Relaxed point defects in Al2CdTiAs4 (I-4)

Each is one defect in a periodic cell, named by the atoms that it adds and removes. Nearby atoms may have rearranged, and its site needn't be the most stable one. Unless it was free, the lattice is the bulk crystal's, which may come from another functional.

One Cd vacancy (Al16As32Cd7Ti8, net moment 2 μB), relaxed in r2SCAN:
63
Lattice="-11.7021 0 0 0 -11.7021 0 17.5531 17.5531 11.3831" pbc="T T T"
Al -5.835 -11.689 0.003
Al -0.002 -11.672 0.013
Ti -8.802 -8.78 0.02
Ti -2.9 -8.773 0.02
Al -5.867 -5.864 0.003
Al 0.002 -5.881 0.013
As -4.315 -7.234 1.347
As -1.546 -4.477 1.332
As 1.546 -1.374 1.332
As -7.387 1.383 1.347
As 1.504 -7.28 1.405
As -7.428 -4.504 1.365
As -4.274 -1.347 1.365
As -1.504 1.429 1.405
Al -2.894 -5.883 2.813
Cd -5.851 -2.926 2.846
Cd 0 -2.926 2.83
Al 2.894 0.032 2.813
Al 2.893 -5.882 2.878
Al -2.893 0.031 2.878
Cd -5.851 2.926 2.861
As -4.273 -4.503 4.326
As 1.543 -4.462 4.344
As -1.543 -1.389 4.344
As 4.273 -1.348 4.326
As 1.496 1.422 4.286
As -1.496 4.429 4.286
As -4.3 1.379 4.36
As 4.3 4.472 4.36
Al 2.913 -2.909 5.689
Ti -0.004 0.026 5.671
Ti 5.841 0.006 5.695
Al -2.896 2.928 5.678
Al 2.896 2.923 5.678
Ti 0.004 5.825 5.671
Ti 5.861 5.845 5.695
Al -2.913 8.76 5.689
As 4.458 1.558 7.042
As 7.244 4.293 7.042
As 4.475 7.409 7.021
As 10.341 7.386 7.035
As 7.227 10.144 7.021
As 1.361 10.167 7.035
As 10.33 1.553 7.056
As 1.373 4.298 7.056
Al 5.851 2.926 8.537
Cd 8.789 5.848 8.543
Cd 2.929 5.863 8.532
Al 5.851 8.777 8.523
Al 11.702 8.777 8.537
Cd 2.913 11.705 8.543
Cd 8.773 11.69 8.532
Al 11.702 2.926 8.551
As 4.484 4.319 10.032
As 7.223 7.404 10.019
As 13.093 7.415 10.04
As 4.479 10.149 10.019
As 10.311 10.138 10.04
As 7.218 13.235 10.032
As 10.335 4.302 10.054
As 13.069 13.251 10.054
Ti 8.771 14.617 11.379
Ti 14.634 14.638 11.379
